Relaxed structures: I-42d AgAlSe2(101) on I-42d CuInSe2(101)

1 cell of AgAlSe2(101) on 1 of CuInSe2(101), with [010] along [010]; the film is strained by +4.6% and −3.2% in the plane and −0.1% along its normal. The learned potential PET-MAD placed the film on the substrate, for up to three pairs of terminations. DFT then relaxed up to 6 Å on each side of the interface, with the rest of the substrate held and the rest of the film rigid, and the same atoms of each slab alone.

The interface (8 Ag, 8 Al, 10 Cu, 10 In and 36 Se atoms), relaxed in r2SCAN+rVV10:
72
Lattice="5.7861 0 0 2.893 6.4874 0 0 0 60.48" pbc="T T F"
Se 7.171 5.8 7.46
Se 4.601 3.359 8.628
In 3.33 1.174 8.836
In 2.916 5.156 9.402
Se 1.32 0.78 10.363
Cu 5.642 2.715 10.685
Se 7.078 4.567 11.397
Cu 2.911 0.029 12.026
Se 4.328 1.921 12.554
In 2.893 3.944 13.349
Se 4.514 5.888 13.996
In 5.786 1.345 14.643
Se 7.233 3.368 15.447
Cu 5.786 5.234 15.938
Se 4.165 0.691 16.585
Cu 2.893 2.635 17.233
Se 4.34 4.502 17.724
In 5.786 0.037 18.527
Se 1.621 1.981 19.175
In 5.786 3.926 19.822
Se 7.233 5.948 20.626
Cu 2.893 1.327 21.117
Se 4.165 3.271 21.764
Cu 2.893 5.216 22.412
Se 1.446 0.595 22.902
In 5.786 2.617 23.706
Se 7.407 4.561 24.354
In 2.893 0.018 25.001
Se 4.34 2.041 25.805
Cu 2.893 3.907 26.296
Se 4.165 5.852 26.943
Cu 5.779 1.301 27.591
Se 1.445 3.162 28.074
In 5.789 5.189 28.869
Se 4.524 0.63 29.534
In 2.899 2.575 30.159
Se 4.342 4.597 30.952
Cu 8.647 6.426 31.496
Se 1.313 1.861 32.12
Cu 5.8 3.82 32.728
Se 7.147 5.78 33.299
Al 2.819 1.194 33.871
Se 4.141 3.159 34.413
Al 2.864 5.101 35.08
Se 1.413 0.448 35.657
Ag 5.76 2.528 36.393
Se 7.392 4.514 37.041
Ag 2.951 0.012 37.772
Se 4.285 2.143 38.553
Al 2.861 4.025 39.027
Se 4.075 6.006 39.674
Al 5.754 1.5 40.323
Se 7.177 3.383 40.796
Ag 5.789 5.486 41.629
Se 4.478 1.024 42.292
Ag 2.897 3.051 42.951
Se 4.285 5.152 43.786
Al 5.754 0.547 44.26
Se 1.182 2.528 44.907
Al 5.754 4.509 45.556
Se 7.177 6.392 46.03
Ag 2.896 2.008 46.863
Se 4.478 4.033 47.525
Ag 2.897 6.06 48.185
Se 1.402 1.629 49.021
Al 5.741 3.484 49.484
Se 6.949 5.486 50.098
Al 2.79 0.933 50.887
Se 4.147 2.959 51.209
Ag 3.204 5.486 51.679
Ag 5.963 1.813 52.441
Se 2.04 0.324 53.035

The strained slab of I-42d AgAlSe2(101) alone (8 Ag, 8 Al and 16 Se atoms), relaxed in r2SCAN+rVV10:
32
Lattice="5.7861 0 0 2.893 6.4874 0 0 0 33.6" pbc="T T F"
Se 7.151 5.805 6.976
Se 4.122 3.212 7.783
Al 3.256 1.053 8.11
Al 2.838 5.06 8.648
Se 1.293 0.541 9.289
Ag 5.583 2.66 9.895
Se 7.38 4.503 10.647
Ag 2.922 0.031 11.301
Se 4.283 2.137 12.142
Al 2.859 4.019 12.616
Se 4.073 6 13.262
Al 5.753 1.494 13.912
Se 7.175 3.377 14.385
Ag 5.787 5.48 15.218
Se 4.477 1.018 15.88
Ag 2.895 3.045 16.54
Se 4.283 5.146 17.375
Al 5.752 0.541 17.849
Se 1.18 2.522 18.496
Al 5.752 4.503 19.145
Se 7.175 6.386 19.619
Ag 2.894 2.002 20.452
Se 4.477 4.027 21.114
Ag 2.895 6.054 21.774
Se 1.401 1.623 22.61
Al 5.739 3.478 23.073
Se 6.948 5.48 23.687
Al 2.788 0.927 24.476
Se 4.145 2.953 24.798
Ag 3.203 5.48 25.268
Ag 5.961 1.807 26.03
Se 2.039 0.318 26.625

The interface (8 Ag, 8 Al, 10 Cu, 10 In and 36 Se atoms), relaxed in r2SCAN+rVV10:
72
Lattice="5.7861 0 0 2.893 6.4874 0 0 0 60.48" pbc="T T F"
Se 1.609 2.059 7.305
Cu 5.787 0.679 8.078
Cu 6.081 3.376 8.673
Se 7.09 5.729 8.852
In 2.775 1.387 9.497
Se 4.431 3.284 10.311
In 2.871 5.309 10.9
Se 1.455 0.802 11.702
Cu 5.786 2.654 12.194
Se 7.058 4.598 12.842
Cu 2.893 0.055 13.489
Se 4.34 1.922 13.98
In 2.893 3.944 14.784
Se 4.514 5.888 15.431
In 5.786 1.345 16.079
Se 7.233 3.368 16.882
Cu 5.786 5.234 17.373
Se 4.165 0.691 18.021
Cu 2.893 2.635 18.668
Se 4.34 4.502 19.159
In 5.786 0.037 19.963
Se 1.621 1.981 20.61
In 5.786 3.926 21.258
Se 7.233 5.948 22.061
Cu 2.893 1.327 22.552
Se 4.165 3.271 23.2
Cu 2.893 5.216 23.847
Se 1.446 0.595 24.338
In 5.786 2.617 25.142
Se 7.407 4.561 25.789
In 2.893 0.018 26.436
Se 4.343 2.034 27.233
Cu 2.9 3.899 27.723
Se 4.164 5.842 28.38
Cu 5.721 1.271 29.052
Se 1.438 3.134 29.482
In 5.854 5.212 30.265
Se 4.559 0.602 31.017
In 2.906 2.499 31.531
Se 4.276 4.602 32.301
Se 1.281 1.883 33.54
Al 5.732 3.869 34.092
Se 7.046 5.817 34.476
Al 2.889 1.194 35.269
Se 4.288 3.077 35.823
Ag 2.792 5.165 36.494
Se 1.586 0.632 37.2
Ag 5.843 2.633 37.924
Se 7.173 4.763 38.704
Al 2.857 0.157 39.178
Se 4.07 2.139 39.825
Al 2.857 4.119 40.474
Se 4.279 6.002 40.948
Ag 5.785 1.618 41.781
Se 7.367 3.643 42.443
Ag 5.785 5.67 43.103
Se 4.28 1.284 43.938
Al 2.857 3.166 44.412
Se 4.07 5.148 45.059
Al 5.75 0.641 45.708
Se 1.386 2.524 46.181
Ag 5.785 4.627 47.014
Se 4.474 0.165 47.677
Ag 2.892 2.192 48.336
Se 4.291 4.248 49.172
Al 2.844 6.104 49.635
Se 1.159 1.618 50.249
Al 5.679 3.552 51.038
Se 7.035 5.578 51.36
Ag 3.2 1.618 51.83
Ag 3.065 4.432 52.592
Se 4.929 2.944 53.187

The interface (8 Ag, 8 Al, 10 Cu, 10 In and 36 Se atoms), relaxed in r2SCAN+rVV10:
72
Lattice="5.7861 0 0 2.893 6.4874 0 0 0 60.48" pbc="T T F"
Se 1.609 2.059 7.331
Cu 5.787 0.679 8.105
Cu 6.081 3.376 8.7
Se 7.09 5.729 8.879
In 2.775 1.387 9.523
Se 4.431 3.284 10.338
In 2.871 5.309 10.927
Se 1.455 0.802 11.729
Cu 5.786 2.654 12.221
Se 7.058 4.598 12.868
Cu 2.893 0.055 13.516
Se 4.34 1.922 14.007
In 2.893 3.944 14.811
Se 4.514 5.888 15.458
In 5.786 1.345 16.105
Se 7.233 3.368 16.909
Cu 5.786 5.234 17.4
Se 4.165 0.691 18.047
Cu 2.893 2.635 18.695
Se 4.34 4.502 19.186
In 5.786 0.037 19.989
Se 1.621 1.981 20.637
In 5.786 3.926 21.284
Se 7.233 5.948 22.088
Cu 2.893 1.327 22.579
Se 4.165 3.271 23.226
Cu 2.893 5.216 23.874
Se 1.446 0.595 24.364
In 5.786 2.617 25.168
Se 7.407 4.561 25.816
In 2.893 0.018 26.463
Se 4.332 2.05 27.253
Cu 2.856 3.887 27.779
Se 4.144 5.843 28.374
Cu 5.817 1.33 29.009
Se 1.449 3.177 29.596
In 5.762 5.213 30.313
Se 4.457 0.695 30.897
In 2.917 2.621 31.701
Se 4.402 4.599 32.414
Ag 5.634 0.013 33.127
Se 1.524 1.982 33.802
Ag 5.883 4.033 34.542
Se 7.165 6.192 35.315
Al 2.824 1.574 35.753
Se 4.057 3.541 36.389
Al 2.859 5.52 37.069
Se 1.385 0.906 37.543
Ag 5.753 2.981 38.345
Se 7.363 4.978 39.013
Ag 2.888 0.517 39.673
Se 4.276 2.619 40.508
Al 2.852 4.501 40.982
Se 4.066 6.482 41.629
Al 5.745 1.976 42.278
Se 7.168 3.859 42.752
Ag 5.78 5.962 43.585
Se 4.469 1.499 44.247
Ag 2.888 3.526 44.906
Se 4.276 5.628 45.742
Al 5.745 1.023 46.215
Se 6.959 3.004 46.862
Al 5.745 4.985 47.512
Se 4.275 0.38 47.985
Ag 2.91 2.482 48.829
Se 4.479 4.498 49.479
Ag 8.459 6.328 50.235
Se 1.277 1.967 50.835
Al 5.721 3.941 51.479
Al 3.238 1.458 52.019
Se 7.005 5.788 52.35
Se 4.244 3.195 53.149

The strained slab of I-42d AgAlSe2(101) alone (8 Ag, 8 Al and 16 Se atoms), relaxed in r2SCAN+rVV10:
32
Lattice="5.7861 0 0 2.893 6.4874 0 0 0 33.6" pbc="T T F"
Se 2.024 2.202 6.979
Ag 5.938 0.718 7.568
Ag 6.083 3.531 8.333
Se 7.02 6.061 8.809
Al 2.772 1.6 9.129
Se 4.039 3.537 9.91
Al 2.835 5.54 10.529
Se 1.384 0.908 10.996
Ag 5.768 2.976 11.825
Se 7.363 4.978 12.486
Ag 2.888 0.517 13.146
Se 4.276 2.619 13.981
Al 2.852 4.501 14.454
Se 4.066 6.482 15.101
Al 5.745 1.976 15.751
Se 7.168 3.859 16.224
Ag 5.78 5.962 17.057
Se 4.469 1.499 17.719
Ag 2.888 3.526 18.379
Se 4.276 5.628 19.214
Al 5.745 1.023 19.688
Se 6.959 3.004 20.335
Al 5.745 4.985 20.984
Se 4.275 0.38 21.458
Ag 2.91 2.482 22.302
Se 4.479 4.498 22.952
Ag 8.459 6.328 23.707
Se 1.277 1.967 24.308
Al 5.721 3.941 24.951
Al 3.238 1.458 25.491
Se 7.005 5.788 25.823
Se 4.244 3.195 26.621
